Relaxed surfaces of NaCu3Ti4O12 (Im-3)

Miller indices refer to the conventional cell with roughly a = 7.4 Å. A slab's termination, or an adsorbate's site, needn't be the most stable one. Unless it was free, the lattice is the bulk crystal's, which may come from another functional.

A (100) slab with O2H added as an adsorbate (18 Cu, 1 H, 6 Na, 74 O and 24 Ti atoms, net moment 1.5 μB), relaxed in RPBE with the first 64 atoms held:
123
Lattice="10.6081 0 0 0.1201 10.6081 0 0 0 24.6625" pbc="T T F"
O 3.968 3.923 6.046
O 9.332 9.227 6.046
O 1.387 1.371 6.064
O 6.751 6.675 6.064
O 4.188 1.112 6.24
O 1.159 4.175 6.239
O 9.552 6.416 6.24
O 6.523 9.479 6.239
Ti 5.157 2.645 6.745
Ti 2.697 5.128 6.745
Ti 10.521 7.949 6.745
Ti 8.061 10.432 6.745
Ti 2.659 0.163 6.754
O 6.914 1.59 6.835
Ti 0.194 2.651 6.754
O 9.043 3.698 6.846
Ti 8.023 5.466 6.754
O 1.67 6.894 6.835
Ti 5.558 7.955 6.754
O 3.799 9.002 6.846
O 9.567 1.044 7.291
O 6.395 4.25 7.291
O 4.323 6.348 7.291
O 1.152 9.554 7.291
Cu 7.974 2.64 8.233
Cu 2.73 7.944 8.233
Na 5.308 0.004 8.541
O 2.752 0.693 8.54
O 4.629 2.557 8.522
O 0.724 2.742 8.54
O 2.607 4.6 8.522
Na 0.064 5.308 8.541
Cu 5.361 5.301 8.531
O 8.116 5.997 8.54
O 9.993 7.861 8.522
O 6.088 8.046 8.54
O 7.971 9.904 8.522
Cu 10.725 10.605 8.531
Cu 2.679 2.649 8.571
Cu 8.043 7.953 8.571
O 9.684 0.935 9.945
O 6.955 1.633 9.889
O 9.017 3.671 9.889
O 6.289 4.369 9.945
O 4.44 6.239 9.945
O 1.711 6.938 9.889
O 3.773 8.975 9.889
O 1.045 9.673 9.945
Ti 2.652 0 10.408
Ti 7.956 0 10.408
Ti 0.03 2.652 10.408
Ti 5.334 2.652 10.408
Ti 2.712 5.304 10.408
Ti 8.016 5.304 10.408
Ti 0.09 7.956 10.408
Ti 5.394 7.956 10.408
O 4.38 0.935 10.871
O 1.651 1.633 10.927
O 3.713 3.671 10.927
O 0.984 4.369 10.871
O 9.744 6.239 10.871
O 7.015 6.938 10.927
O 9.077 8.975 10.927
O 6.349 9.673 10.871
O 8.002 0.719 12.223
Cu 7.946 2.61 12.221
O 6.053 2.686 12.224
O 2.778 6 12.244
O 0.789 8.014 12.234
Cu 5.338 0.034 12.298
O 9.885 2.568 12.3
Cu 2.7 2.652 12.277
O 7.921 4.549 12.294
Na 5.311 5.227 12.293
Cu 0.15 5.394 12.257
Cu 2.696 7.912 12.251
O 4.647 7.854 12.306
Cu 8.051 7.977 12.277
O 2.658 9.862 12.308
Na 10.648 10.557 12.296
O 1.591 1.614 13.592
O 7 6.878 13.589
O 3.752 3.661 13.669
O 1.064 4.376 13.681
O 9.752 6.314 13.678
O 9.074 9.026 13.665
O 4.273 0.904 13.753
O 6.321 9.569 13.751
Ti 0.157 2.852 14.042
Ti 8.208 5.431 14.021
Ti 5.354 8.012 14.116
Ti 2.809 10.571 14.115
Ti 2.767 5.286 14.421
Ti 10.668 8.015 14.448
Ti 5.109 2.583 14.467
Ti 8.015 10.387 14.473
O 4.436 6.183 14.668
O 0.996 9.676 14.69
O 9.257 3.911 14.843
O 1.648 6.869 14.834
O 9.325 1.18 14.88
O 6.662 1.34 14.913
O 6.528 4.003 14.865
O 3.816 9.016 14.874
Cu 7.958 2.624 15.072
Cu 0.457 0.669 15.699
Cu 6.031 5.744 15.684
O 0.68 2.562 16.032
O 7.928 5.946 16.029
O 6.074 7.682 16.045
O 9.834 7.782 16.032
O 2.389 0.695 16.053
O 4.408 2.417 16.121
Cu 2.552 2.573 16.127
O 2.572 4.466 16.057
Cu 7.955 7.816 16.12
Cu 2.788 7.916 16.096
O 7.833 9.673 16.117
Na 5.365 10.55 16.338
Na 10.466 5.398 16.471
H 2.357 5.445 17.389
O 2.327 7.355 17.798
O 1.847 6.045 18.03

A (100) slab (18 Cu, 6 Na, 72 O and 24 Ti atoms, net moment 0.1 μB), relaxed in RPBE with the first 64 atoms held:
120
Lattice="10.6081 0 0 0.1201 10.6081 0 0 0 24.6625" pbc="T T F"
O 3.968 3.923 6.046
O 9.332 9.227 6.046
O 1.387 1.371 6.064
O 6.751 6.675 6.064
O 4.188 1.112 6.24
O 1.159 4.175 6.239
O 9.552 6.416 6.24
O 6.523 9.479 6.239
Ti 5.157 2.645 6.745
Ti 2.697 5.128 6.745
Ti 10.521 7.949 6.745
Ti 8.061 10.432 6.745
Ti 2.659 0.163 6.754
O 6.914 1.59 6.835
Ti 0.194 2.651 6.754
O 9.043 3.698 6.846
Ti 8.023 5.466 6.754
O 1.67 6.894 6.835
Ti 5.558 7.955 6.754
O 3.799 9.002 6.846
O 9.567 1.044 7.291
O 6.395 4.25 7.291
O 4.323 6.348 7.291
O 1.152 9.554 7.291
Cu 7.974 2.64 8.233
Cu 2.73 7.944 8.233
Na 5.308 0.004 8.541
O 2.752 0.693 8.54
O 4.629 2.557 8.522
O 0.724 2.742 8.54
O 2.607 4.6 8.522
Na 0.064 5.308 8.541
Cu 5.361 5.301 8.531
O 8.116 5.997 8.54
O 9.993 7.861 8.522
O 6.088 8.046 8.54
O 7.971 9.904 8.522
Cu 10.725 10.605 8.531
Cu 2.679 2.649 8.571
Cu 8.043 7.953 8.571
O 9.684 0.935 9.945
O 6.955 1.633 9.889
O 9.017 3.671 9.889
O 6.289 4.369 9.945
O 4.44 6.239 9.945
O 1.711 6.938 9.889
O 3.773 8.975 9.889
O 1.045 9.673 9.945
Ti 2.652 0 10.408
Ti 7.956 0 10.408
Ti 0.03 2.652 10.408
Ti 5.334 2.652 10.408
Ti 2.712 5.304 10.408
Ti 8.016 5.304 10.408
Ti 0.09 7.956 10.408
Ti 5.394 7.956 10.408
O 4.38 0.935 10.871
O 1.651 1.633 10.927
O 3.713 3.671 10.927
O 0.984 4.369 10.871
O 9.744 6.239 10.871
O 7.015 6.938 10.927
O 9.077 8.975 10.927
O 6.349 9.673 10.871
O 8.006 0.712 12.221
Cu 7.942 2.609 12.231
O 6.048 2.693 12.22
O 2.762 6.023 12.218
Cu 2.699 7.915 12.231
O 0.808 7.996 12.223
Cu 5.385 0.079 12.272
O 9.887 2.556 12.312
Cu 2.697 2.661 12.278
O 7.905 4.553 12.314
Na 5.283 5.222 12.289
Cu 0.14 5.382 12.272
O 4.64 7.861 12.312
Cu 8.06 7.963 12.277
O 2.661 9.855 12.315
Na 10.647 10.531 12.286
O 1.59 1.57 13.596
O 6.953 6.876 13.596
O 4.308 0.988 13.684
O 3.744 3.693 13.715
O 1.044 4.298 13.684
O 9.672 6.289 13.686
O 9.109 8.994 13.71
O 6.404 9.6 13.683
Ti 2.781 0.069 14.076
Ti 0.104 2.782 14.069
Ti 8.142 5.371 14.077
Ti 5.467 8.082 14.073
Ti 5.165 2.617 14.534
Ti 2.69 5.122 14.525
Ti 10.529 7.921 14.53
Ti 8.057 10.428 14.514
O 9.433 1.054 14.809
O 4.188 6.362 14.809
O 6.648 1.328 14.943
O 9.254 3.904 14.862
O 6.433 4.1 14.862
O 1.404 6.631 14.948
O 4.009 9.209 14.863
O 1.184 9.402 14.865
Cu 7.96 2.611 15.134
Cu 2.715 7.916 15.14
Cu 0.52 0.525 15.711
Cu 5.882 5.827 15.714
O 2.446 0.65 16.044
O 0.674 2.455 16.047
O 7.812 5.956 16.047
O 6.037 7.763 16.047
O 9.772 7.72 16.149
O 7.846 9.69 16.142
O 4.409 2.412 16.152
Cu 2.54 2.513 16.165
O 2.482 4.384 16.151
Cu 7.903 7.82 16.163
Na 10.601 5.224 16.394
Na 5.373 10.515 16.392
